Relaxed structures from a DFT study of the aqueous cleavage of the Si-O bond of SiF3-OSi(OH)3 (a cluster model of SiO2) by H2PO4⁻; 3 further explicit waters

They can include metastable forms and fragments. Learned potentials proposed many of the starting structures.

The reactants' complex (3 F, 11 H, 11 O, 1 P and 2 Si atoms, charge -1, singlet), relaxed in B3LYP-D4 in a continuum of water:
28
pbc="F F F"
O -1.143 -2.996 1.625
Si 0.361 -2.977 1.024
O 1.055 -4.442 1.178
O 1.302 -1.817 1.663
O 0.282 -2.734 -0.613
Si 0.726 -1.997 -1.933
F 1.575 -0.687 -1.663
F -0.512 -1.586 -2.831
F 1.631 -2.933 -2.839
O 0.156 0.524 1.249
P -1.345 0.495 1.024
O -1.971 1.907 1.403
O -1.642 0.268 -0.526
O -2.114 -0.558 1.77
O -0.554 4.016 0.672
O 1.448 2.37 -0.197
O -0.351 1.88 -2.189
H -1.584 -2.097 1.719
H 1.078 -4.866 2.049
H 0.942 -0.886 1.566
H -1.44 2.713 1.109
H -1.155 0.877 -1.161
H 0.264 3.587 0.324
H -0.954 4.457 -0.094
H 1.104 1.632 0.375
H 2.413 2.372 -0.116
H -0.007 1.389 -2.951
H 0.437 2.092 -1.636

The products' complex (3 F, 11 H, 11 O, 1 P and 2 Si atoms, charge -1, singlet), relaxed in B3LYP-D4 in a continuum of water:
28
pbc="F F F"
O 0.936 -2.401 1.782
Si 1.715 -1.403 0.755
O 0.977 -1.496 -0.707
O 3.251 -1.935 0.557
O 1.763 0.14 1.29
Si 0.733 2.15 -1.878
F 1.008 2.955 -0.483
F -0.3 2.871 -2.915
F 2.033 2.953 -2.597
O -2.629 0.244 -0.122
P -1.501 1.303 0.123
O -2.272 2.687 0.226
O -0.759 1.103 1.404
O -0.629 1.295 -1.141
O 1.391 0.661 -2.23
O -1.697 -2.063 -0.765
O -1.272 -1.222 2.796
H 0.096 -2.051 2.186
H 1.116 -0.726 -1.321
H 3.834 -1.976 1.33
H -2.767 2.946 -0.571
H 0.883 0.589 1.371
H 2.249 0.69 -2.68
H -2.29 -0.695 -0.362
H -0.716 -1.928 -0.757
H -1.869 -2.732 -0.085
H -1.193 -0.351 2.339
H -2.092 -1.609 2.455

An intermediate (3 F, 11 H, 11 O, 1 P and 2 Si atoms, charge -1, singlet), relaxed in B3LYP-D4 in a continuum of water:
28
pbc="F F F"
O 1.387 -3.539 2.426
Si 0.642 -2.282 1.687
O 1.225 -0.922 2.371
O -0.942 -2.549 1.961
O 0.965 -2.318 0.084
Si 0.704 -1.488 -1.308
F 1.722 -2.495 -2.189
F 1.688 -0.22 -1.684
F -0.532 -1.897 -2.3
O -0.351 -0.298 -0.506
P -1.857 -0.096 -0.222
O -1.902 1 0.913
O -2.538 0.551 -1.483
O -2.587 -1.337 0.166
O 0.502 1.635 1.681
O 1.144 2.379 -0.85
O -1.257 2.703 -2.202
H 2.347 -3.497 2.545
H 0.963 -0.021 2.065
H -1.606 -2.174 1.329
H -1 1.283 1.273
H -2.067 1.392 -1.807
H 0.85 2.005 0.83
H 0.633 2.316 2.359
H 1.431 1.506 -1.188
H 1.869 2.991 -1.052
H -1.053 2.723 -3.15
H -0.38 2.649 -1.749

An intermediate (3 F, 11 H, 11 O, 1 P and 2 Si atoms, charge -1, singlet), relaxed in B3LYP-D4 in a continuum of water:
28
pbc="F F F"
O 1.618 -2.129 -2.956
Si 0.75 -1.38 -1.779
O -0.334 -0.365 -2.45
O -0.156 -2.602 -1.11
O 1.732 -0.664 -0.731
Si 1.688 -0.027 0.86
F 3.356 0.158 0.877
F 1.752 -1.552 1.618
F 1.597 0.753 2.363
O -1.981 -1.728 0.605
P -1.277 -0.713 1.596
O -2.3 0.219 2.139
O -0.652 -1.573 2.782
O -0.119 -0.076 0.824
O 1.552 1.713 0.092
O -2.702 2.314 0.412
O -0.632 2.072 -1.278
H 2.335 -1.636 -3.381
H -0.489 0.516 -2.028
H 0.315 -3.37 -0.752
H -1.347 -2.15 -0.046
H 0.275 -1.837 2.583
H 1.612 2.419 0.758
H 0.709 1.894 -0.443
H -2.651 3.139 0.919
H -2.596 1.593 1.081
H -0.644 2.825 -1.889
H -1.413 2.19 -0.665

An intermediate (3 F, 11 H, 11 O, 1 P and 2 Si atoms, charge -1, singlet), relaxed in B3LYP-D4 in a continuum of water:
28
pbc="F F F"
O 1.44 1.44 1.457
Si 0.35 0.696 2.464
O 0.385 1.38 3.953
O 0.871 -0.824 2.808
O -1.095 0.78 1.777
Si -1.7 0.629 0.159
F -2.728 1.955 0.329
F -2.875 -0.472 0.662
F -2.269 0.406 -1.468
O 0.873 0.089 -1.965
P 0.486 -1.198 -1.172
O -0.046 -2.295 -2.132
O 1.755 -1.847 -0.57
O -0.529 -0.814 -0.107
O -0.386 1.674 -0.514
O -2.48 -1.891 -2.791
O 3.36 -0.253 0.561
H 0.971 1.74 0.638
H 0.131 2.311 4.032
H 0.866 -1.455 2.073
H -1.022 -2.173 -2.451
H 2.435 -1.199 -0.116
H -0.719 2.515 -0.859
H 0.41 0.904 -1.495
H -2.598 -1.722 -3.739
H -2.573 -1.013 -2.351
H 3.935 0.187 -0.085
H 2.751 0.451 0.903

An intermediate (3 F, 11 H, 11 O, 1 P and 2 Si atoms, charge -1, singlet), relaxed in B3LYP-D4 in a continuum of water:
28
pbc="F F F"
O 1.109 0.103 2.701
Si -0.294 -0.628 2.378
O -1.595 0.34 2.522
O -0.319 -1.874 3.43
O -0.363 -1.26 0.823
Si -0.839 -0.399 -0.836
F -1.542 -1.849 -1.311
F -2.286 0.056 -0.067
F -1.311 0.395 -2.261
O 1.818 2.118 1.105
P 1.175 1.914 -0.225
O 2.117 1.193 -1.266
O 0.809 3.317 -0.837
O -0.114 1.067 -0.144
O 0.707 -0.884 -1.468
O 0.705 -3.571 0.482
O -0.694 2.966 -2.951
H 1.398 0.882 2.15
H -2.108 0.448 1.696
H -1.114 -2.426 3.479
H 1.37 -3.526 -0.225
H 0.239 3.259 -1.674
H 1.708 0.282 -1.496
H 0.654 -1.452 -2.248
H 0.075 -2.174 0.682
H 1.193 -3.865 1.268
H -1.006 2.054 -2.764
H -1.493 3.516 -2.944
